Relaxed structures: Pm-3m MgAg(111) on P63/mmc Nb4AlC3(0001)

4 cells of MgAg(111) on 9 of Nb4AlC3(0001), with [1-10] along [11-20]; the film is strained by +1.2% and +1.2% in the plane and −0.3% along its normal. The learned potential PET-MAD placed the film on the substrate, for up to three pairs of terminations. DFT then relaxed up to 6 Å on each side of the interface, with the rest of the substrate held and the rest of the film rigid, and the same atoms of each slab alone.

The interface (28 Ag, 9 Al, 27 C, 28 Mg and 36 Nb atoms), relaxed in r2SCAN+rVV10:
128
Lattice="9.4058 0 0 -4.7029 8.1457 0 0 0 38.4" pbc="T T F"
Al 1.573 0.902 7.237
Al 4.708 0.902 7.237
Al 7.843 0.902 7.237
Al 0.005 3.617 7.237
Al 3.14 3.617 7.237
Al 6.276 3.617 7.237
Al -1.562 6.332 7.237
Al 1.573 6.332 7.237
Al 4.708 6.332 7.237
Nb 3.133 0.001 9.445
Nb 6.268 0.001 9.445
Nb 9.404 0.001 9.445
Nb 1.565 2.716 9.445
Nb 4.701 2.716 9.445
Nb 7.836 2.716 9.445
Nb -0.002 5.431 9.445
Nb 3.133 5.431 9.445
Nb 6.268 5.431 9.445
C -0.002 1.81 10.62
C 3.133 1.81 10.62
C 6.269 1.81 10.62
C -1.57 4.525 10.62
C 1.566 4.525 10.62
C 4.701 4.525 10.62
C -3.137 7.24 10.62
C -0.002 7.24 10.62
C 3.133 7.24 10.62
Nb 1.565 0.906 11.92
Nb 4.701 0.906 11.92
Nb 7.836 0.906 11.92
Nb -0.002 3.621 11.92
Nb 3.133 3.621 11.92
Nb 6.268 3.621 11.92
Nb -1.57 6.336 11.92
Nb 1.565 6.336 11.92
Nb 4.701 6.336 11.92
C -1.563 2.716 13.239
C 1.569 2.719 13.242
C 4.707 2.715 13.242
C -3.129 5.429 13.238
C 0.007 5.432 13.248
C 3.132 5.429 13.241
C -1.563 8.142 13.242
C 1.567 8.142 13.241
C 4.701 8.143 13.246
Nb 0.004 1.804 14.59
Nb 3.139 1.815 14.584
Nb 6.275 1.804 14.571
Nb -1.554 4.533 14.59
Nb 1.562 4.525 14.606
Nb 4.698 4.532 14.569
Nb -3.14 7.247 14.588
Nb -0.002 7.235 14.606
Nb 3.14 7.245 14.604
C 6.286 3.628 15.84
C 1.565 0.899 15.882
C 4.709 0.92 15.892
C 7.837 0.887 15.904
C 0.006 3.637 15.92
C 3.151 3.616 15.894
C -1.553 6.33 15.916
C 1.552 6.325 15.925
C 4.688 6.341 15.898
Nb 0.018 0.002 17.044
Nb 3.128 0.023 17.021
Nb 1.588 2.691 17.023
Nb 4.762 2.746 17.029
Nb 7.83 2.705 17.012
Nb 6.256 5.418 17.005
Nb 6.255 0.013 17.058
Nb 3.141 5.404 17.055
Nb -0.006 5.425 17.16
Ag 3.503 2.038 19.28
Ag -0.114 2.19 19.286
Ag 1.935 6.555 19.309
Ag -2.828 6.926 19.29
Ag 6.508 1.411 19.626
Mg -2.306 4.093 19.622
Ag 4.48 4.912 19.62
Mg 1.802 3.999 19.846
Mg -0.334 7.739 19.854
Mg 4.113 7.777 20.111
Ag 1.785 1.023 21.106
Ag -0.333 5.264 21.079
Mg 4.399 2.522 21.782
Mg -0.565 2.45 21.909
Mg -2.863 6.42 21.915
Mg 1.986 6.57 21.969
Ag 1.874 3.736 22.754
Ag 6.641 3.828 22.796
Ag -0.53 7.895 22.765
Ag 4.332 7.933 22.901
Mg 6.586 1.097 23.677
Mg 4.249 5.151 23.682
Mg 1.939 1.116 23.824
Mg -0.429 5.179 23.798
Ag -0.433 2.458 24.693
Ag 4.27 2.458 24.693
Ag -2.784 6.531 24.693
Ag 1.919 6.531 24.693
Mg 1.919 3.815 25.638
Mg 6.622 3.815 25.638
Mg -0.433 7.888 25.638
Mg 4.27 7.888 25.638
Ag 1.916 1.1 26.576
Ag 6.619 1.1 26.576
Ag -0.435 5.173 26.576
Ag 4.268 5.173 26.576
Mg -0.433 2.458 27.485
Mg 4.269 2.458 27.485
Mg -2.785 6.531 27.485
Mg 1.918 6.531 27.485
Ag 1.917 3.816 28.427
Ag 6.62 3.816 28.427
Ag -0.435 7.889 28.427
Ag 4.268 7.889 28.427
Mg 1.921 1.101 29.431
Mg 6.624 1.101 29.431
Mg -0.43 5.174 29.431
Mg 4.273 5.174 29.431
Ag -0.427 2.458 30.25
Ag 4.276 2.458 30.25
Ag -2.778 6.531 30.25
Ag 1.925 6.531 30.25
Mg 1.922 3.818 31.189
Mg 6.625 3.818 31.189
Mg -0.429 7.891 31.189
Mg 4.274 7.891 31.189

The strained slab of Pm-3m MgAg(111) alone (28 Ag and 28 Mg atoms), relaxed in r2SCAN+rVV10:
56
Lattice="9.4058 0 0 -4.7029 8.1457 0 0 0 25.6" pbc="T T F"
Ag -0.396 2.477 6.869
Ag 4.307 2.479 6.868
Ag -2.746 6.552 6.869
Ag 1.956 6.551 6.869
Mg 1.954 3.837 7.511
Mg 6.657 3.837 7.511
Mg -0.397 7.91 7.512
Mg 4.306 7.908 7.512
Ag 1.938 1.131 8.256
Ag 6.642 1.13 8.257
Ag -0.413 5.203 8.255
Ag 4.29 5.202 8.26
Mg -0.394 2.478 9.485
Mg 4.309 2.477 9.485
Mg 1.958 6.55 9.485
Mg -2.744 6.551 9.485
Ag 1.967 3.829 10.362
Ag 6.668 3.831 10.363
Ag -0.384 7.904 10.364
Ag 4.319 7.902 10.363
Mg 1.96 1.118 11.213
Mg 6.664 1.119 11.213
Mg -0.391 5.191 11.213
Mg 4.311 5.191 11.213
Ag -0.396 2.478 12.228
Ag 4.307 2.478 12.228
Ag -2.747 6.551 12.228
Ag 1.956 6.551 12.228
Mg 1.956 3.836 13.173
Mg 6.659 3.836 13.173
Mg -0.396 7.909 13.173
Mg 4.307 7.909 13.173
Ag 1.953 1.12 14.112
Ag 6.656 1.12 14.112
Ag -0.399 5.193 14.112
Ag 4.304 5.193 14.112
Mg -0.397 2.478 15.02
Mg 4.306 2.478 15.02
Mg -2.748 6.551 15.02
Mg 1.955 6.551 15.02
Ag 1.954 3.836 15.962
Ag 6.657 3.836 15.962
Ag -0.398 7.909 15.962
Ag 4.305 7.909 15.962
Mg 1.958 1.122 16.966
Mg 6.661 1.122 16.966
Mg -0.393 5.195 16.966
Mg 4.31 5.195 16.966
Ag -0.39 2.478 17.785
Ag 4.313 2.478 17.785
Ag -2.741 6.551 17.785
Ag 1.961 6.551 17.785
Mg 1.959 3.839 18.724
Mg 6.662 3.839 18.724
Mg -0.393 7.912 18.724
Mg 4.31 7.912 18.724

The interface (28 Ag, 9 Al, 27 C, 28 Mg and 36 Nb atoms), relaxed in r2SCAN+rVV10:
128
Lattice="9.4058 0 0 -4.7029 8.1457 0 0 0 38.4" pbc="T T F"
Al 1.573 0.902 7.354
Al 4.708 0.902 7.354
Al 7.843 0.902 7.354
Al 0.005 3.617 7.354
Al 3.14 3.617 7.354
Al 6.276 3.617 7.354
Al -1.562 6.332 7.354
Al 1.573 6.332 7.354
Al 4.708 6.332 7.354
Nb 3.133 0.001 9.562
Nb 6.268 0.001 9.562
Nb 9.404 0.001 9.562
Nb 1.565 2.716 9.562
Nb 4.701 2.716 9.562
Nb 7.836 2.716 9.562
Nb -0.002 5.431 9.562
Nb 3.133 5.431 9.562
Nb 6.268 5.431 9.562
C -0.002 1.81 10.737
C 3.133 1.81 10.737
C 6.269 1.81 10.737
C -1.57 4.525 10.737
C 1.566 4.525 10.737
C 4.701 4.525 10.737
C -3.137 7.24 10.737
C -0.002 7.24 10.737
C 3.133 7.24 10.737
Nb 1.565 0.906 12.037
Nb 4.701 0.906 12.037
Nb 7.836 0.906 12.037
Nb -0.002 3.621 12.037
Nb 3.133 3.621 12.037
Nb 6.268 3.621 12.037
Nb -1.57 6.336 12.037
Nb 1.565 6.336 12.037
Nb 4.701 6.336 12.037
C 0.012 0.002 13.361
C 3.128 0.003 13.362
C 6.273 0.001 13.351
C -1.561 2.71 13.363
C 1.571 2.702 13.362
C 4.7 2.71 13.366
C -3.134 5.434 13.366
C -0.001 5.426 13.351
C 3.141 5.426 13.351
Nb 0.004 1.805 14.729
Nb 3.136 1.805 14.734
Nb 6.27 1.812 14.708
Nb -1.574 4.522 14.708
Nb 1.572 4.504 14.681
Nb 4.71 4.521 14.713
Nb -3.133 7.239 14.735
Nb -0.013 7.247 14.679
Nb 3.154 7.245 14.68
C 1.566 6.333 15.906
C 4.7 0.903 16.022
C 7.845 0.906 16.014
C 0 3.61 16.016
C 3.138 3.611 16.024
C 6.272 3.618 16.025
C -1.57 6.336 16.023
C 4.711 6.335 16.023
C 1.569 0.902 16.073
Nb 0.051 5.448 17.08
Nb 3.089 5.456 17.082
Nb 1.576 8.087 17.079
Nb 1.565 2.739 17.223
Nb 4.715 2.711 17.187
Nb 7.836 2.713 17.181
Nb -3.129 5.42 17.189
Nb -1.537 8.127 17.221
Nb 4.676 8.132 17.218
Mg 1.58 0.87 19.476
Mg 6.267 1.283 19.474
Mg -1.128 4.756 19.468
Mg 4.256 4.754 19.468
Ag 1.54 6.322 19.576
Ag -0.62 2.139 19.884
Ag 3.771 2.161 19.907
Ag -3.147 6.47 19.935
Mg 1.555 3.737 20.758
Mg -0.677 7.604 20.753
Mg 3.78 7.6 20.752
Mg 6.25 3.605 21.177
Ag 6.236 0.817 22.108
Ag 1.536 0.879 22.068
Ag -0.755 4.999 22.105
Ag 3.849 4.985 22.108
Mg -0.816 2.242 22.793
Mg 3.901 2.245 22.805
Mg -3.161 6.298 22.82
Mg 1.549 6.309 22.782
Ag 1.542 3.593 23.744
Ag -0.815 7.672 23.736
Ag 3.892 7.668 23.749
Ag 6.243 3.589 23.916
Mg 1.552 0.87 24.787
Mg 6.255 0.87 24.787
Mg -0.799 4.943 24.787
Mg 3.904 4.943 24.787
Ag -0.799 2.228 25.733
Ag 3.904 2.228 25.733
Ag -3.151 6.301 25.733
Ag 1.552 6.301 25.733
Mg 1.554 3.586 26.72
Mg 6.257 3.586 26.72
Mg -0.798 7.658 26.72
Mg 3.905 7.658 26.72
Ag 1.553 0.871 27.579
Ag 6.255 0.871 27.579
Ag -0.799 4.944 27.579
Ag 3.904 4.944 27.579
Mg -0.797 2.229 28.469
Mg 3.906 2.229 28.469
Mg -3.149 6.302 28.469
Mg 1.554 6.302 28.469
Ag 1.555 3.59 29.681
Ag 6.258 3.59 29.681
Ag -0.797 7.663 29.681
Ag 3.906 7.663 29.681
Mg 1.557 0.875 30.41
Mg 6.26 0.875 30.41
Mg -0.795 4.948 30.41
Mg 3.908 4.948 30.41
Ag -0.793 2.232 31.083
Ag 3.91 2.232 31.083
Ag -3.144 6.305 31.083
Ag 1.558 6.305 31.083

The strained slab of Pm-3m MgAg(111) alone (28 Ag and 28 Mg atoms), relaxed in r2SCAN+rVV10:
56
Lattice="9.4058 0 0 -4.7029 8.1457 0 0 0 25.6" pbc="T T F"
Mg 1.285 1.041 6.895
Mg 5.988 1.042 6.895
Mg -1.066 5.114 6.895
Mg 3.636 5.114 6.895
Ag -1.082 2.408 7.775
Ag 3.621 2.408 7.775
Ag -3.433 6.48 7.775
Ag 1.27 6.481 7.775
Mg 1.269 3.766 8.568
Mg 5.972 3.765 8.568
Mg -1.082 7.838 8.568
Mg 3.621 7.838 8.568
Ag 1.276 1.047 9.66
Ag 5.979 1.044 9.66
Ag -1.077 5.117 9.66
Ag 3.627 5.119 9.66
Mg -1.085 2.407 10.544
Mg 3.619 2.408 10.544
Mg -3.437 6.481 10.543
Mg 1.266 6.48 10.543
Ag 1.253 3.772 11.435
Ag 5.956 3.774 11.435
Ag -1.099 7.846 11.435
Ag 3.603 7.845 11.436
Mg 1.267 1.048 12.436
Mg 5.97 1.048 12.436
Mg -1.084 5.121 12.436
Mg 3.619 5.121 12.436
Ag -1.084 2.406 13.381
Ag 3.619 2.406 13.381
Ag -3.436 6.479 13.381
Ag 1.267 6.479 13.381
Mg 1.269 3.764 14.368
Mg 5.972 3.764 14.368
Mg -1.083 7.837 14.368
Mg 3.62 7.837 14.368
Ag 1.268 1.049 15.227
Ag 5.97 1.049 15.227
Ag -1.084 5.122 15.227
Ag 3.619 5.122 15.227
Mg -1.082 2.408 16.118
Mg 3.621 2.408 16.118
Mg -3.434 6.481 16.118
Mg 1.269 6.481 16.118
Ag 1.27 3.769 17.329
Ag 5.973 3.769 17.329
Ag -1.082 7.842 17.329
Ag 3.621 7.842 17.329
Mg 1.272 1.053 18.058
Mg 5.975 1.053 18.058
Mg -1.08 5.126 18.058
Mg 3.623 5.126 18.058
Ag -1.078 2.411 18.732
Ag 3.625 2.411 18.732
Ag -3.429 6.484 18.732
Ag 1.273 6.484 18.732

The interface (28 Ag, 9 Al, 27 C, 28 Mg and 36 Nb atoms), relaxed in r2SCAN+rVV10:
128
Lattice="9.4058 0 0 -4.7029 8.1457 0 0 0 38.4" pbc="T T F"
Nb -1.566 2.714 7.352
Nb 1.569 2.714 7.352
Nb 4.705 2.714 7.352
Nb -3.133 5.429 7.352
Nb 0.002 5.429 7.352
Nb 3.137 5.429 7.352
Nb -4.701 8.145 7.352
Nb -1.566 8.145 7.352
Nb 1.57 8.145 7.352
C 1.569 0.903 8.46
C 4.704 0.903 8.46
C 7.839 0.903 8.46
C 0.001 3.619 8.46
C 3.136 3.619 8.46
C 6.271 3.619 8.46
C -1.567 6.334 8.46
C 1.569 6.334 8.46
C 4.704 6.334 8.46
Nb 0.002 1.811 9.835
Nb 3.137 1.811 9.835
Nb 6.272 1.811 9.835
Nb -1.566 4.526 9.835
Nb 1.569 4.526 9.835
Nb 4.705 4.526 9.835
Nb -3.134 7.241 9.835
Nb 0.002 7.241 9.835
Nb 3.137 7.241 9.835
C -1.567 2.713 11.131
C 1.569 2.713 11.131
C 4.704 2.713 11.131
C -3.134 5.428 11.131
C 0.001 5.428 11.131
C 3.136 5.428 11.131
C -4.702 8.143 11.131
C -1.566 8.143 11.131
C 1.569 8.143 11.131
Nb 1.571 0.904 12.463
Nb 4.712 0.9 12.475
Nb 7.837 0.9 12.476
Nb 0.006 3.616 12.47
Nb 3.138 3.616 12.469
Nb 6.275 3.611 12.471
Nb -1.561 6.329 12.465
Nb 1.572 6.333 12.478
Nb 4.705 6.329 12.464
C -3.136 7.236 13.742
C -0.002 1.816 13.761
C 3.133 1.814 13.759
C 6.27 1.798 13.78
C -1.567 4.524 13.758
C 1.566 4.519 13.771
C 4.7 4.524 13.756
C 0.007 7.241 13.771
C 3.127 7.243 13.771
Nb 0.003 0 14.939
Nb 6.27 5.429 14.948
Nb -1.571 8.144 14.938
Nb -1.566 2.721 14.963
Nb 1.569 2.704 14.98
Nb 4.701 2.721 14.959
Nb -0.005 5.425 14.964
Nb 3.14 5.426 14.963
Nb 1.567 8.138 15.003
Al 1.567 0.825 17.234
Al 4.549 0.911 17.165
Al 7.982 0.899 17.166
Al 0.029 3.654 17.193
Al 3.105 3.661 17.192
Al 6.252 3.696 17.19
Al 1.569 6.089 17.244
Al -1.66 6.411 17.158
Al 4.775 6.414 17.161
Ag 1.557 7.996 18.916
Ag -1.449 2.721 19.081
Ag 4.557 2.729 19.094
Ag -0.408 5.563 19.307
Ag 3.549 5.57 19.327
Ag -3.144 7.148 19.255
Mg 1.569 3.631 19.771
Mg 3.802 0.21 20.048
Mg 8.717 0.204 20.047
Mg 6.263 4.571 20.136
Ag 6.259 1.61 21.13
Ag 1.547 1.336 21.211
Mg 1.571 6.812 21.666
Mg -0.764 2.995 21.849
Mg 3.884 2.996 21.854
Mg -3.135 6.884 22.016
Ag 3.96 0.252 22.844
Ag 8.552 0.254 22.841
Ag 1.554 4.194 22.75
Ag 6.26 4.172 22.897
Mg -0.761 5.618 23.714
Mg 3.874 5.627 23.704
Mg 1.551 1.549 23.873
Mg 6.267 1.522 23.854
Ag -0.791 2.901 24.723
Ag 3.912 2.901 24.723
Ag -3.143 6.974 24.723
Ag 1.56 6.974 24.723
Mg 3.912 0.186 25.668
Mg 8.615 0.186 25.668
Mg 1.56 4.259 25.668
Mg 6.263 4.259 25.668
Ag 1.558 1.543 26.607
Ag 6.261 1.543 26.607
Ag -0.794 5.616 26.607
Ag 3.909 5.616 26.607
Mg -0.792 2.901 27.515
Mg 3.911 2.901 27.515
Mg -3.143 6.974 27.515
Mg 1.56 6.974 27.515
Ag 3.91 0.186 28.457
Ag 8.613 0.186 28.457
Ag 1.558 4.259 28.457
Ag 6.261 4.259 28.457
Mg 1.563 1.545 29.461
Mg 6.266 1.545 29.461
Mg -0.788 5.618 29.461
Mg 3.914 5.618 29.461
Ag -0.785 2.901 30.28
Ag 3.918 2.901 30.28
Ag -3.137 6.974 30.28
Ag 1.566 6.974 30.28
Mg 3.915 0.189 31.219
Mg 8.618 0.189 31.219
Mg 1.564 4.262 31.219
Mg 6.267 4.262 31.219
